Relaxed point defects in YZrRu2 (P4/mmm)

Each is one defect in a periodic cell, named by the atoms that it adds and removes. Nearby atoms may have rearranged, and its site needn't be the most stable one. Unless it was free, the lattice is the bulk crystal's, which may come from another functional.

Fe in place of one Ru atom (FeRu23Y12Zr12), relaxed in PBEsol:
48
Lattice="6.5541 -3.277 -6.6631 6.5541 3.277 6.6631 3.277 -6.5541 6.6631" pbc="T T T"
Zr 6.571 -3.263 -3.34
Ru 8.201 -4.916 -1.791
Ru 4.919 -1.633 -1.791
Ru 8.198 -1.637 -1.8
Y 6.562 -6.551 0
Y 9.847 -6.562 0.013
Y 3.283 -3.271 0
Y 6.559 -3.274 -0.002
Y 9.837 -3.278 -0.003
Ru 8.203 -8.19 1.794
Ru 4.921 -4.911 1.794
Ru 8.2 -4.915 1.791
Ru 11.475 -4.917 1.794
Ru 1.643 -1.63 1.794
Ru 4.919 -1.632 1.792
Ru 8.198 -1.636 1.792
Ru 11.477 -1.635 1.79
Fe 11.475 -8.189 1.856
Zr 6.562 -6.552 3.334
Zr 9.848 -6.564 3.323
Zr 13.101 -6.563 3.323
Zr 3.282 -3.271 3.334
Zr 6.559 -3.274 3.333
Zr 9.836 -3.277 3.331
Zr 13.113 -3.274 3.332
Zr 3.27 0.015 3.323
Zr 6.557 0.003 3.332
Zr 9.838 0.001 3.331
Ru 4.921 -4.912 4.869
Ru 8.197 -4.915 4.87
Ru 11.475 -4.914 4.87
Ru 14.753 -4.915 4.871
Ru 4.919 -1.637 4.87
Ru 8.195 -1.639 4.874
Ru 11.477 -1.634 4.866
Ru 4.923 1.643 4.874
Ru 8.198 1.644 4.873
Y 9.834 -6.551 6.661
Y 13.116 -6.552 6.661
Y 3.292 -6.541 6.676
Y 6.549 -6.54 6.676
Y 6.549 -3.284 6.677
Y 9.834 -3.273 6.664
Y 6.559 0.003 6.663
Ru 8.192 -4.912 8.458
Ru 11.475 -4.912 8.457
Ru 8.196 -1.635 8.455
Zr 9.834 -3.273 9.998
